Relaxed structures from a DFT study of these cases:
- an As dangling bond (backed by one As, one Ga and one In) with added OH near the interface of Al2O3 on As-terminated In0.5Ga0.5As(001)
- an As dangling bond (backed by one As, one Ga and one In) near the interface of Al2O3 on As-terminated In0.5Ga0.5As(001)

They can include metastable forms and reference structures, such as a clean host or a free molecule. Learned potentials proposed many of the starting structures, and made any amorphous part.

A periodic cell (Al58As56Ga24H4In24O82), relaxed in r2SCAN:
248
Lattice="11.849 0 0 0 11.7451 0 -0.5169 -0.4714 31.2563" pbc="T T T"
As 0.928 0.721 0.215
As 7.951 2.066 0.248
As 4.133 4.693 0.199
As 8.114 7.727 0.252
As 10.634 4.799 0.395
H 5.239 5.714 0.415
As 0.655 6.471 0.496
As 3.461 9.331 0.63
As 9.597 9.685 0.642
In 11.794 2.728 1.567
In 5.782 8.699 1.558
Ga 2.638 11.443 1.603
Ga 8.518 -0.015 1.748
In 5.711 2.916 1.684
Ga 2.611 5.686 1.9
Ga 8.995 5.912 1.851
In 11.682 8.58 1.886
As 4.094 1.278 3.01
As 10.077 1.36 3.115
As 7.375 4.392 3.111
As 4.173 7.162 3.18
As 7.245 10.151 3.208
As 1.407 4.088 3.298
As 1.383 10.105 3.303
As 10.121 7.256 3.511
Ga 8.676 2.804 4.576
In 5.642 11.636 4.639
Ga 2.835 2.693 4.675
In 5.699 5.687 4.693
Ga 2.795 8.608 4.675
In 11.573 11.585 4.673
In 11.704 5.614 4.775
Ga 8.637 8.721 4.765
As 1.409 1.261 6.125
As 7.308 1.331 6.078
As 4.114 10.12 6.139
As 4.154 4.168 6.165
As 10.008 4.198 6.158
As 1.44 7.152 6.166
As 7.27 7.197 6.16
As 10.021 10.146 6.204
In 5.746 2.732 7.648
In 11.658 2.74 7.594
Ga 2.773 5.66 7.6
Ga 8.654 5.718 7.598
In 11.647 8.619 7.615
In 5.701 8.668 7.645
Ga 2.745 11.549 7.62
Ga 8.648 11.622 7.601
As 4.125 1.259 9.099
As 10.04 1.296 9.061
As 1.392 4.222 9.07
As 7.309 4.257 9.092
As 4.106 7.142 9.059
As 10.026 7.162 9.082
As 1.385 10.095 9.092
As 7.311 10.149 9.089
Ga 2.756 2.749 10.532
Ga 8.698 2.779 10.51
In 11.599 5.65 10.543
Ga 2.737 8.58 10.527
Ga 8.675 8.671 10.546
In 11.634 11.582 10.544
In 5.67 5.695 10.564
In 5.726 11.57 10.616
As 1.356 1.342 12.008
As 7.347 1.371 12.014
As 10.055 4.146 12.046
As 4.099 4.193 12.044
As 1.343 7.121 11.987
As 7.285 7.178 11.981
As 4.126 10.012 11.987
As 10.062 10.128 12.029
Ga 2.733 11.528 13.33
Ga 8.623 5.646 13.375
Ga 8.757 -0.048 13.466
Ga 2.638 5.613 13.463
In -0.218 8.597 13.483
In 5.717 8.59 13.546
In -0.191 2.748 13.634
In 5.766 2.799 13.552
As 4.088 1.222 14.784
As 9.917 7.101 14.811
As 7.353 10.251 14.816
As 4.021 7.022 14.895
As 1.378 10.156 14.852
As 7.309 4.362 15.049
As 10.125 1.264 15.171
As 1.349 4.247 15.161
Ga 3.013 8.873 16.148
Ga 8.666 8.714 16.201
In 5.649 -0.174 16.336
Ga 2.736 2.487 16.424
Ga 8.708 2.892 16.468
In 11.496 5.856 16.466
In 5.517 5.659 16.581
In -0.137 11.376 16.697
As 6.58 7.92 17.485
H 8.411 0.29 17.73
O 1.818 8.419 17.728
As 2.085 0.53 17.795
As 7.323 1.346 17.775
As 4.536 3.466 17.761
As 4.742 9.586 17.777
As 10.283 9.444 17.929
As 9.962 4.511 18.233
As 0.133 7.701 18.295
H 2.233 8.861 18.482
Al 3.012 3.982 19.446
O 9.653 -0.131 19.737
O 1.414 4.702 19.753
O 6.876 5.914 19.815
Al -0.17 3.81 19.861
Al 6.94 7.869 19.891
O 0.026 2.028 19.972
Al 8.628 5.711 19.968
Al 1.577 1.095 20.079
O 6.967 9.649 20.145
Al 7.506 1.76 20.204
O 4.593 0.374 20.306
O 8.776 7.49 20.402
Al 8.409 10.677 20.433
Al 10.433 1.136 20.521
O 9.152 2.4 20.535
O 3.829 5.203 20.546
O 2.764 2.513 20.628
Al 4.525 1.993 20.735
O 6.132 2.811 20.708
Al 5.711 10.87 20.672
Al 5.481 5.784 20.875
O 7.21 0.176 20.965
Al 2.134 5.884 21.033
O 5.472 7.554 21.075
O 1.153 -0.082 21.283
O 2.651 7.565 21.392
O 11.154 3.914 21.598
O 8.739 4.99 21.609
O 0.406 6.421 21.626
Al 9.871 8.264 21.645
O -0.283 8.928 21.846
O 9.166 9.9 21.84
Al 9.35 3.37 22.036
Al 4.165 8.355 22.008
O 4.775 10.068 22.021
O 10.518 0.796 22.291
O 6.243 5.163 22.404
Al 1.101 7.892 22.387
Al 0.672 10.437 22.371
O 4.427 2.687 22.482
Al 6.194 3.358 22.457
O 2.015 4.796 22.496
Al 0.212 5.016 22.644
O 7.815 2.588 22.66
Al 2.735 3.232 22.754
Al 7.932 5.938 22.919
O 9.312 7.189 22.981
O 1.963 9.437 23.028
Al 9.752 10.889 23.186
O 1.256 2.462 23.316
Al 11.427 1.889 23.355
Al 4.816 11.006 23.584
O 5.91 0.775 23.736
O 10.121 3.048 23.693
O 4.124 7.747 23.71
O 11.422 10.761 23.809
O 8.495 0.048 24.006
Al 7.494 1.503 24.013
O 3.553 0.541 24.118
O 1.257 7.343 24.092
O 7.11 7.105 24.213
O 6.122 3.179 24.309
O -0.379 5.205 24.331
Al 4.657 1.966 24.433
O 8.322 4.892 24.39
O 6.16 10.041 24.373
O 9.082 9.463 24.511
O 3.246 3.319 24.618
Al 8.837 7.743 24.613
Al 2.606 8.601 24.56
Al 5.417 7.212 24.777
O 3.793 9.994 24.849
Al 9.972 4.344 24.918
O -0.014 1.42 25.023
Al 7.747 10.47 24.957
Al 6.693 4.643 25.111
Al 1.545 2.406 25.219
O 5.136 5.508 25.268
Al 0.837 6.13 25.321
Al -0.119 -0.272 25.394
Al 3.04 -0.278 25.672
O 7.917 1.683 25.808
Al 3.624 4.638 25.808
O 2.492 5.917 25.938
O 9.6 6.982 25.947
O 1.373 10.751 25.922
Al 5.349 9.871 25.992
O 2.478 1.315 26.29
O 4.963 1.979 26.26
O 1 3.691 26.253
O 5.352 8.112 26.313
O 2.268 8.454 26.322
O 10.333 0.052 26.482
O 9.873 3.482 26.457
Al 9.55 1.687 26.598
O 7.143 10.271 26.595
Al 6.576 2.338 26.771
O 6.832 4.102 26.756
O 0.319 6.732 26.912
O 4.436 11.125 26.882
Al 10.601 7.567 27.246
O 11.166 9.264 27.263
Al 1.161 9.567 27.336
O 3.541 3.869 27.449
Al 3.525 2.049 27.538
Al 2.171 6.996 27.478
Al 1.122 3.664 27.987
Al 5.229 7.632 28.045
Al 10.651 10.839 27.991
O 3.859 6.537 28.247
Al 9.712 3.717 28.315
Al 6.774 4.858 28.35
Al 7.721 10.025 28.258
O 9.402 1.94 28.372
O 6.922 2.033 28.436
O 6.612 6.594 28.416
O 8.438 8.468 28.361
O 0.496 11.143 28.364
O 1.879 2.143 28.627
Al 4.774 11.227 28.649
O -0.475 4.114 28.69
O 1.706 5.306 28.699
O 1.792 8.457 28.659
O 9.076 11.12 28.728
O 8.482 4.924 28.761
O 10.362 6.765 28.834
O 4.724 9.168 28.785
O 4.478 1.348 28.901
Al 3.64 4.901 28.976
O 6.571 11.176 29.01
Al 8.46 6.865 29.095
Al 8.023 0.812 29.211
O 5.445 4.11 29.224
O 3.001 11.048 29.195
Al -0.06 5.747 29.34
Al 1.576 0.468 29.353
Al 3.079 9.283 29.587
Al 5.689 2.365 29.709
H 9.508 9.421 30.471

A periodic cell (Al58As56Ga24H4In24O82), relaxed in HSE06:
248
Lattice="11.849 0 0 0 11.7451 0 -0.5169 -0.4714 31.2563" pbc="T T T"
As 0.943 0.735 0.23
As 7.956 2.088 0.237
As 4.153 4.703 0.191
As 8.126 7.731 0.27
As 10.65 4.801 0.382
H 5.254 5.73 0.402
As 0.653 6.472 0.478
As 3.475 9.331 0.634
As 9.604 9.679 0.65
In 11.809 2.741 1.57
In 5.801 8.71 1.554
Ga 2.663 11.453 1.602
Ga 8.53 -0.008 1.742
In 5.721 2.92 1.675
Ga 2.623 5.696 1.883
Ga 9.012 5.905 1.851
In 11.696 8.578 1.878
As 4.124 1.279 3.016
As 10.097 1.361 3.112
As 7.388 4.384 3.11
As 4.196 7.166 3.168
As 7.264 10.151 3.209
As 1.423 4.098 3.295
As 1.399 10.102 3.293
As 10.149 7.25 3.509
Ga 8.695 2.798 4.58
In 5.668 11.632 4.646
Ga 2.854 2.693 4.675
In 5.718 5.689 4.686
Ga 2.815 8.605 4.668
In 11.595 11.58 4.666
In 11.727 5.615 4.781
Ga 8.661 8.714 4.768
As 1.43 1.25 6.128
As 7.334 1.321 6.089
As 4.144 10.109 6.143
As 4.188 4.164 6.166
As 10.04 4.189 6.163
As 1.468 7.144 6.172
As 7.295 7.184 6.165
As 10.059 10.136 6.209
In 11.685 2.728 7.6
Ga 2.808 5.652 7.609
Ga 8.685 5.703 7.609
In 11.683 8.608 7.624
In 5.729 8.656 7.648
Ga 2.774 11.537 7.627
Ga 8.683 11.61 7.61
In 5.776 2.727 7.655
As 4.167 1.244 9.107
As 10.082 1.278 9.079
As 1.419 4.209 9.075
As 7.343 4.236 9.111
As 4.156 7.121 9.078
As 10.067 7.145 9.094
As 1.427 10.069 9.111
As 7.345 10.127 9.095
Ga 2.791 2.736 10.533
Ga 8.736 2.757 10.537
In 11.638 5.634 10.556
In 5.72 5.679 10.591
Ga 2.791 8.556 10.555
Ga 8.71 8.648 10.559
In 11.667 11.547 10.553
In 5.771 11.551 10.62
As 1.4 1.304 12
As 7.385 1.334 12.043
As 1.38 7.096 12.013
As 7.334 7.159 12.02
As 4.215 9.975 12.015
As 10.102 4.132 12.072
As 4.143 4.168 12.056
As 10.092 10.101 12.051
Ga 2.813 11.511 13.313
Ga 8.682 5.64 13.425
Ga 8.784 -0.092 13.513
Ga 2.69 5.588 13.486
In -0.176 8.584 13.498
In -0.156 2.687 13.621
In 5.806 2.775 13.562
In 5.801 8.572 13.62
As 4.159 1.174 14.799
As 1.433 10.163 14.824
As 4.064 7.012 14.924
As 10.011 7.072 14.896
As 7.463 10.189 14.944
As 1.407 4.145 15.144
As 7.325 4.346 15.066
As 10.155 1.243 15.198
Ga 2.915 8.776 16.209
Ga 2.795 2.424 16.432
Ga 8.818 8.669 16.386
In 5.653 11.484 16.373
Ga 8.695 2.854 16.484
In 11.513 5.629 16.477
In 5.531 5.625 16.615
In -0.04 11.4 16.668
As 0.853 7.786 17.472
As 6.569 7.916 17.518
H 8.423 0.273 17.78
As 2.159 0.483 17.828
As 7.311 1.305 17.796
As 4.551 3.428 17.794
As 4.66 9.541 17.831
As 10.775 9.299 17.991
As 9.928 4.461 18.244
O 1.638 7.299 19.153
Al 2.966 3.985 19.433
H 2.15 8.073 19.416
O 9.625 -0.272 19.734
O 1.33 4.624 19.657
Al -0.205 3.713 19.842
O 6.847 5.935 19.834
O -0.015 1.934 19.947
Al 6.899 7.875 19.921
Al 8.598 5.736 19.967
Al 1.569 1.054 20.1
Al 7.463 1.754 20.224
O 6.925 9.654 20.178
O 4.561 0.386 20.314
O 3.764 5.288 20.418
O 8.76 7.507 20.397
Al 10.396 1.032 20.501
O 9.138 2.327 20.518
Al 8.34 10.676 20.524
O 2.732 2.521 20.631
Al 4.497 2.012 20.712
O 6.104 2.822 20.691
Al 1.984 6.056 20.747
Al 5.654 10.87 20.688
Al 5.414 5.802 20.853
O 7.159 0.181 20.998
O 5.437 7.565 21.099
O 1.155 -0.1 21.325
O 2.625 7.608 21.475
O 11.132 3.887 21.564
O 8.72 4.975 21.585
O 0.311 6.474 21.572
Al 9.858 8.254 21.657
O -0.315 8.935 21.89
O 9.125 9.877 21.886
Al 9.332 3.345 21.998
O 4.731 10.078 22.041
Al 4.143 8.356 22.054
O 10.516 0.748 22.274
O 1.986 4.859 22.316
Al 6.168 3.372 22.439
O 6.209 5.172 22.377
Al 1.07 7.876 22.443
Al 0.633 10.434 22.413
O 4.4 2.724 22.456
O 7.781 2.579 22.621
Al 0.219 5.03 22.563
Al 2.702 3.314 22.655
Al 7.908 5.922 22.901
O 9.259 7.187 22.978
O 1.894 9.434 23.106
Al 9.72 10.848 23.242
Al 11.43 1.889 23.294
O 1.235 2.544 23.262
O 10.088 3.004 23.649
Al 4.775 11.024 23.599
O 5.872 0.795 23.731
O 4.109 7.767 23.753
O 11.387 10.759 23.855
O 8.455 0.045 24.009
Al 7.461 1.509 23.994
O 3.525 0.562 24.113
O 1.243 7.285 24.117
O 7.082 7.068 24.239
O 6.109 3.198 24.288
O -0.391 5.174 24.269
Al 4.618 2 24.403
O 8.319 4.879 24.359
O 6.114 10.056 24.384
O 9.025 9.461 24.524
O 3.22 3.374 24.572
Al 8.798 7.735 24.615
Al 2.573 8.59 24.586
Al 5.394 7.216 24.806
Al 9.969 4.307 24.855
O 3.754 10.015 24.868
O 0.024 1.444 24.96
Al 7.696 10.48 24.965
Al 6.685 4.666 25.088
Al 1.548 2.468 25.155
O 5.123 5.512 25.275
Al 0.835 6.034 25.332
Al -0.113 -0.221 25.4
Al 3.012 -0.24 25.67
O 7.882 1.696 25.791
Al 3.611 4.65 25.802
O 2.509 5.951 25.953
O 9.575 7.014 25.953
Al 5.301 9.889 26.002
O 1.357 10.799 25.964
O 4.927 2.034 26.236
O 1.002 3.778 26.191
O 2.456 1.376 26.252
O 5.327 8.13 26.328
O 2.222 8.482 26.334
O 9.866 3.482 26.417
O 10.343 0.11 26.48
Al 9.503 1.707 26.592
O 7.097 10.29 26.601
Al 6.544 2.369 26.744
O 6.83 4.127 26.736
O 0.309 6.709 26.906
O 4.408 11.168 26.88
Al 10.611 7.572 27.223
O 11.145 9.28 27.262
O 3.497 3.889 27.446
Al 1.134 9.596 27.352
Al 3.496 2.072 27.52
Al 2.154 7.023 27.471
Al 1.124 3.699 27.942
Al 10.623 10.859 27.976
Al 5.212 7.652 28.058
Al 9.697 3.747 28.277
Al 6.763 4.877 28.332
O 3.838 6.566 28.266
Al 7.677 10.057 28.262
O 9.36 1.98 28.355
O 6.883 2.051 28.409
O 6.591 6.608 28.422
O 8.374 8.506 28.407
O 0.457 11.153 28.387
O 1.839 2.158 28.591
O 11.363 4.14 28.636
Al 4.745 11.258 28.642
O 8.47 4.948 28.74
O 1.694 5.317 28.699
O 1.773 8.478 28.665
O 9.042 11.157 28.695
O 10.344 6.793 28.818
O 4.706 9.196 28.779
O 4.442 1.376 28.89
Al 3.618 4.923 28.969
O 6.538 11.213 29.013
Al 8.441 6.891 29.088
Al 7.989 0.843 29.19
O 5.429 4.13 29.199
O 2.977 11.068 29.193
Al 1.55 0.489 29.346
Al -0.077 5.763 29.31
Al 3.064 9.303 29.585
Al 5.662 2.389 29.686
H 9.5 9.419 30.475

A periodic cell (Al58As56Ga24H4In24O82, charge -1, net moment 1 μB), relaxed in HSE06:
248
Lattice="11.849 0 0 0 11.7451 0 -0.5169 -0.4714 31.2563" pbc="T T T"
As 0.923 0.76 0.228
As 7.938 2.091 0.23
As 4.15 4.729 0.212
As 8.105 7.748 0.272
As 10.643 4.849 0.396
H 5.248 5.762 0.41
As 0.651 6.511 0.48
As 3.448 9.36 0.653
As 9.578 9.702 0.652
In 11.793 2.776 1.563
In 5.779 8.735 1.556
Ga 2.644 11.493 1.605
Ga 8.506 0.021 1.739
In 5.709 2.957 1.672
Ga 2.61 5.736 1.889
Ga 8.995 5.947 1.861
In 11.681 8.62 1.872
As 4.101 1.326 3.015
As 10.069 1.406 3.104
As 7.368 4.425 3.109
As 4.17 7.21 3.179
As 7.229 10.195 3.206
As 1.397 4.142 3.295
As 1.373 10.15 3.294
As 10.128 7.302 3.51
In 5.637 -0.065 4.647
Ga 8.672 2.847 4.579
Ga 2.828 2.744 4.673
In 5.698 5.734 4.685
Ga 2.784 8.658 4.673
In 11.569 11.637 4.661
In 11.702 5.665 4.781
Ga 8.631 8.769 4.761
As 1.393 1.315 6.124
As 7.296 1.384 6.083
As 4.102 10.172 6.145
As 4.152 4.225 6.159
As 10.005 4.249 6.161
As 1.425 7.211 6.173
As 7.257 7.248 6.158
As 10.018 10.204 6.194
Ga 8.646 -0.069 7.602
In 11.652 2.796 7.603
Ga 2.772 5.721 7.601
Ga 8.646 5.773 7.604
In 5.686 8.716 7.648
In 11.633 8.686 7.619
Ga 2.731 11.608 7.631
In 5.737 2.794 7.651
As 4.115 1.33 9.102
As 10.038 1.35 9.069
As 1.38 4.293 9.066
As 7.292 4.318 9.1
As 4.1 7.196 9.075
As 10.01 7.234 9.084
As 1.362 10.158 9.106
As 7.299 10.203 9.078
Ga 2.746 2.831 10.542
Ga 8.692 2.84 10.516
In 11.606 5.745 10.535
Ga 2.715 8.635 10.543
In 5.729 -0.108 10.597
In 11.622 -0.099 10.577
In 5.665 5.756 10.592
Ga 8.644 8.73 10.565
As 1.344 1.431 12.013
As 7.333 1.427 12.016
As 10.055 4.245 12.015
As 1.315 7.198 12.026
As 7.247 7.258 12.023
As 4.137 10.08 11.957
As 10.036 10.182 12.047
As 4.092 4.261 12.073
Ga 2.762 -0.139 13.295
Ga 8.628 5.723 13.381
Ga 8.727 0 13.489
Ga 2.634 5.691 13.51
In 11.597 8.681 13.541
In 5.758 2.844 13.568
In -0.201 2.879 13.618
In 5.644 8.664 13.593
As 4.1 1.258 14.797
As 1.389 10.279 14.793
As 9.923 7.131 14.881
As 7.287 10.322 14.86
As 7.32 4.413 15.026
As 3.913 7.171 14.965
As 10.08 1.417 15.124
As 1.326 4.329 15.194
Ga 8.526 8.703 16.202
In 5.553 -0.175 16.432
Ga 2.755 2.568 16.414
Ga 2.62 8.832 16.382
In 0.002 -0.006 16.527
Ga 8.698 2.985 16.537
In 5.495 5.706 16.463
In 11.553 5.979 16.612
As 10.615 9.563 17.383
As 6.486 7.939 17.536
H 8.425 0.322 17.744
As 4.612 3.515 17.686
As 2.175 0.594 17.819
As 7.316 1.359 17.792
As 0.619 8.105 17.855
As 4.595 9.585 17.866
As 10.047 4.489 18.254
Al 3.113 4.693 19.008
O 2.584 6.421 19.05
H 3.177 7.173 18.979
O 9.669 11.365 19.744
O 1.497 4.415 19.753
O -0.02 1.837 19.943
Al -0.069 3.618 19.854
O 6.942 5.904 19.858
Al 6.948 7.822 19.933
Al 8.698 5.7 19.985
O 4.642 0.399 20.248
Al 1.571 0.98 20.168
Al 7.437 1.725 20.244
O 6.952 9.597 20.184
O 8.834 7.488 20.39
Al 10.403 0.953 20.502
O 9.141 2.255 20.505
Al 8.355 10.625 20.533
O 3.971 5.042 20.612
Al 5.658 10.83 20.641
Al 4.44 2.002 20.743
O 6.082 2.803 20.699
O 2.67 2.194 20.939
Al 5.547 5.716 20.927
Al 2.177 5.868 20.917
O 7.178 0.131 20.986
O 5.508 7.494 21.131
O 1.055 -0.253 21.273
O 2.698 7.499 21.527
O 11.188 3.783 21.57
O 8.807 4.931 21.604
O 0.431 6.349 21.559
Al 9.856 8.215 21.704
O -0.308 8.808 21.919
O 9.138 9.839 21.913
Al 9.368 3.271 21.981
O 4.745 10.043 22.023
Al 4.197 8.297 22.062
O 10.488 0.702 22.296
O 2.045 4.735 22.419
O 6.319 5.11 22.447
Al 1.118 7.773 22.431
Al 0.618 10.317 22.416
O 4.454 2.674 22.532
Al 2.677 3.11 22.544
Al 6.181 3.31 22.46
O 7.794 2.517 22.606
Al 0.271 4.924 22.575
Al 7.979 5.841 22.934
O 9.254 7.149 23.011
O 1.902 9.355 23.107
Al 9.726 10.85 23.237
Al 11.421 1.823 23.33
O 1.216 2.467 23.324
Al 4.79 10.979 23.595
O 10.089 2.947 23.656
O 5.888 0.737 23.774
O 4.149 7.729 23.773
O 11.39 10.708 23.858
O 8.456 0.009 24.027
Al 7.469 1.484 24.014
O 3.531 0.51 24.118
O 1.277 7.206 24.126
O 6.174 3.133 24.332
O -0.368 5.11 24.272
O 7.102 6.977 24.318
Al 4.619 1.962 24.408
O 8.368 4.821 24.389
O 6.119 9.988 24.383
O 3.228 3.279 24.639
Al 2.59 8.525 24.584
O 9.021 9.415 24.553
Al 8.795 7.694 24.654
Al 5.407 7.159 24.84
Al 10.003 4.242 24.863
O 3.758 9.967 24.869
O -0.012 1.403 25.018
Al 7.694 10.44 24.968
Al 6.713 4.65 25.085
Al 1.56 2.426 25.175
O 5.127 5.452 25.283
Al 0.867 5.95 25.341
Al -0.117 -0.277 25.41
Al 3.015 -0.29 25.671
O 7.915 1.656 25.809
Al 3.622 4.582 25.805
O 2.537 5.899 25.98
O 9.586 6.968 25.98
Al 5.299 9.842 25.999
O 1.357 10.746 25.969
O 1.006 3.749 26.207
O 2.448 1.311 26.279
O 4.94 1.978 26.256
O 2.232 8.435 26.338
O 9.896 3.433 26.432
O 5.33 8.087 26.355
O 10.337 0.036 26.496
Al 9.536 1.656 26.597
O 7.089 10.261 26.606
Al 6.562 2.346 26.722
O 6.846 4.105 26.741
O 0.33 6.648 26.916
O 4.403 11.111 26.89
Al 10.642 7.518 27.224
O 11.159 9.226 27.277
Al 1.145 9.549 27.354
Al 3.509 2.026 27.517
O 3.504 3.843 27.468
Al 2.173 6.981 27.473
Al 1.133 3.664 27.958
Al 10.624 10.802 27.99
Al 5.221 7.618 28.084
Al 9.708 3.71 28.273
Al 6.772 4.836 28.34
O 3.847 6.532 28.292
Al 7.671 10.032 28.266
O 9.378 1.94 28.366
O 6.896 2.025 28.396
O 6.599 6.568 28.444
O 8.358 8.481 28.426
O 0.457 11.105 28.403
O 1.839 2.123 28.604
Al 4.746 11.222 28.648
O 11.368 4.106 28.657
O 8.482 4.91 28.75
O 1.703 5.274 28.723
O 1.784 8.438 28.671
O 9.044 11.12 28.71
O 10.349 6.764 28.824
O 4.71 9.16 28.812
O 4.446 1.338 28.9
Al 3.625 4.885 28.978
O 6.54 11.19 29.022
Al 8.444 6.861 29.086
Al 8 0.82 29.183
O 5.437 4.094 29.215
O 2.975 11.038 29.199
Al 1.547 0.459 29.342
Al -0.071 5.733 29.315
Al 3.061 9.276 29.595
Al 5.677 2.349 29.669
H 9.463 9.446 30.476

A periodic cell (Al58As56Ga24H4In24O82, charge -2), relaxed in HSE06:
248
Lattice="11.849 0 0 0 11.7451 0 -0.5169 -0.4714 31.2563" pbc="T T T"
As 0.927 0.754 0.22
As 7.944 2.091 0.226
As 4.149 4.721 0.204
As 8.103 7.739 0.264
As 10.631 4.821 0.383
H 5.247 5.75 0.422
As 0.637 6.489 0.468
As 3.446 9.347 0.643
As 9.575 9.691 0.649
In 11.786 2.757 1.567
In 5.771 8.718 1.56
Ga 2.638 11.476 1.604
Ga 8.502 0.008 1.736
In 5.705 2.939 1.668
Ga 2.6 5.717 1.879
Ga 8.989 5.926 1.85
In 11.675 8.595 1.869
As 4.097 1.306 3.012
As 10.065 1.383 3.107
As 7.362 4.407 3.106
As 4.161 7.187 3.176
As 7.226 10.178 3.203
As 1.392 4.124 3.292
As 1.365 10.129 3.29
As 10.12 7.277 3.505
Ga 8.665 2.824 4.582
Ga 2.821 2.721 4.674
In 5.688 5.709 4.688
Ga 2.775 8.634 4.675
In 11.56 11.608 4.668
In 5.629 11.658 4.651
In 11.694 5.642 4.785
Ga 8.625 8.743 4.762
As 1.387 1.288 6.122
As 7.29 1.358 6.084
As 4.096 10.144 6.144
As 4.146 4.196 6.161
As 10 4.223 6.161
As 1.419 7.185 6.174
As 7.251 7.222 6.157
As 10.011 10.172 6.199
Ga 8.635 -0.101 7.611
In 11.643 2.765 7.611
Ga 2.763 5.691 7.609
Ga 8.639 5.745 7.612
In 11.626 8.652 7.635
Ga 2.722 11.577 7.636
In 5.728 2.761 7.662
In 5.678 8.687 7.656
As 4.108 1.29 9.105
As 10.031 1.314 9.07
As 1.372 4.259 9.069
As 7.286 4.287 9.101
As 4.096 7.162 9.077
As 10.004 7.195 9.094
As 1.357 10.125 9.111
As 7.287 10.171 9.086
Ga 8.682 2.803 10.525
In 5.708 -0.153 10.623
In 11.608 -0.141 10.591
Ga 2.736 2.789 10.551
In 5.659 5.722 10.605
In 11.596 5.7 10.559
Ga 2.71 8.598 10.558
Ga 8.638 8.698 10.581
As 1.335 1.385 12.017
As 7.317 1.393 12.016
As 10.049 4.188 12.03
As 1.316 7.155 12.028
As 7.244 7.219 12.029
As 4.122 10.033 11.986
As 4.088 4.216 12.071
As 10.023 10.148 12.058
Ga 2.733 -0.187 13.33
Ga 8.631 5.686 13.397
Ga 8.702 -0.027 13.508
Ga 2.634 5.641 13.522
In -0.211 2.807 13.648
In 5.746 2.802 13.587
In 5.645 8.611 13.627
In 11.595 8.636 13.55
As 4.083 1.218 14.811
As 1.36 10.226 14.823
As 9.919 7.1 14.872
As 7.29 10.268 14.869
As 7.31 4.374 15.035
As 3.917 7.107 14.98
As 10.084 1.335 15.149
As 1.317 4.28 15.191
Ga 8.689 8.774 16.235
In 5.532 -0.239 16.432
Ga 2.705 2.498 16.434
Ga 2.559 8.733 16.391
Ga 8.704 2.939 16.528
In 5.513 5.674 16.518
In -0.267 5.99 16.593
In -0.148 11.482 16.629
As 6.517 7.934 17.506
H 8.399 0.282 17.714
As 4.579 3.444 17.712
As 2.083 0.529 17.793
As 7.299 1.325 17.772
As 10.472 9.477 17.814
As 0.638 8.038 17.919
As 4.576 9.524 17.861
As 10.041 4.501 18.239
Al 3.127 4.678 19.025
H 3.242 7.17 18.959
O 2.656 6.415 19.056
O 9.595 -0.236 19.752
Al -0.077 3.662 19.85
O 1.494 4.454 19.761
O 6.933 5.899 19.854
Al 6.943 7.834 19.905
O -0.015 1.885 19.951
Al 8.69 5.708 19.976
Al 1.565 0.994 20.136
O 4.639 0.419 20.227
Al 7.451 1.72 20.213
O 6.945 9.612 20.175
O 8.808 7.489 20.406
Al 10.39 1.04 20.507
O 9.124 2.327 20.515
Al 8.347 10.648 20.508
O 3.983 5.022 20.636
Al 5.651 10.848 20.621
Al 4.452 2.041 20.667
O 6.11 2.812 20.693
O 2.676 2.222 20.886
Al 5.55 5.727 20.93
Al 2.178 5.898 20.902
O 7.162 0.144 20.996
O 5.509 7.504 21.127
O 1.063 -0.214 21.28
O 2.7 7.522 21.527
O 11.193 3.806 21.585
O 8.812 4.965 21.611
O 0.431 6.378 21.558
Al 9.861 8.244 21.675
O -0.3 8.835 21.915
O 9.156 9.877 21.887
Al 9.359 3.311 21.998
Al 4.203 8.317 22.048
O 4.741 10.064 22.014
O 10.489 0.759 22.296
Al 6.181 3.322 22.447
O 2.049 4.765 22.414
Al 1.12 7.799 22.427
Al 0.627 10.343 22.404
O 4.45 2.692 22.511
Al 2.682 3.136 22.473
O 6.324 5.128 22.457
O 7.801 2.554 22.635
Al 0.277 4.958 22.574
Al 7.984 5.883 22.925
O 9.277 7.18 23.003
O 1.904 9.38 23.106
Al 9.738 10.908 23.198
Al 11.441 1.88 23.312
O 1.248 2.495 23.308
Al 4.792 11.005 23.58
O 10.098 2.986 23.667
O 5.888 0.758 23.777
O 4.157 7.756 23.766
O 11.392 10.745 23.839
O 8.461 0.033 24.017
Al 7.468 1.502 24.013
O 3.531 0.535 24.113
O 1.287 7.228 24.126
O 6.161 3.153 24.332
O -0.359 5.141 24.276
O 7.115 7.027 24.297
Al 4.616 1.99 24.394
O 8.37 4.861 24.391
O 6.123 10.01 24.37
O 9.035 9.441 24.549
Al 8.815 7.723 24.639
Al 2.599 8.549 24.573
O 3.249 3.306 24.658
Al 5.424 7.195 24.826
Al 10.005 4.283 24.864
O 3.764 9.993 24.863
Al 7.702 10.456 24.947
O 0.009 1.442 24.999
Al 6.714 4.666 25.07
Al 1.588 2.459 25.158
O 5.142 5.49 25.283
Al 0.882 5.97 25.34
Al -0.105 -0.237 25.384
Al 3.019 -0.265 25.662
O 7.923 1.679 25.806
Al 3.641 4.613 25.804
O 2.551 5.926 25.984
O 9.598 6.992 25.972
Al 5.306 9.871 25.986
O 1.359 10.772 25.957
O 1.02 3.776 26.2
O 2.453 1.333 26.279
O 4.948 1.986 26.256
O 5.338 8.117 26.349
O 2.241 8.463 26.331
O 9.901 3.466 26.432
O 10.357 0.073 26.485
Al 9.546 1.687 26.585
O 7.097 10.289 26.591
Al 6.566 2.366 26.714
O 6.847 4.125 26.731
O 0.342 6.67 26.921
O 4.405 11.128 26.889
Al 10.651 7.543 27.216
O 11.167 9.25 27.273
Al 1.153 9.576 27.341
Al 3.524 2.048 27.507
O 3.52 3.867 27.468
Al 2.187 7.011 27.466
Al 1.146 3.684 27.95
Al 10.638 10.833 27.973
Al 5.231 7.643 28.075
Al 7.681 10.056 28.247
Al 9.717 3.733 28.271
Al 6.779 4.856 28.328
O 3.857 6.558 28.292
O 9.388 1.962 28.359
O 6.906 2.052 28.391
O 6.607 6.589 28.43
O 8.358 8.503 28.422
O 0.47 11.129 28.394
O 1.848 2.146 28.604
O -0.47 4.13 28.648
Al 4.755 11.244 28.641
O 8.488 4.934 28.74
O 1.716 5.293 28.721
O 1.792 8.465 28.663
O 9.056 11.142 28.693
O 10.355 6.788 28.816
O 4.721 9.181 28.812
O 4.455 1.359 28.897
Al 3.633 4.907 28.974
O 6.551 11.212 29.009
Al 8.448 6.88 29.074
Al 8.01 0.842 29.17
O 5.449 4.12 29.216
O 2.988 11.06 29.206
Al 1.559 0.48 29.338
Al -0.056 5.76 29.291
Al 3.071 9.296 29.591
Al 5.686 2.372 29.664
H 9.459 9.441 30.474
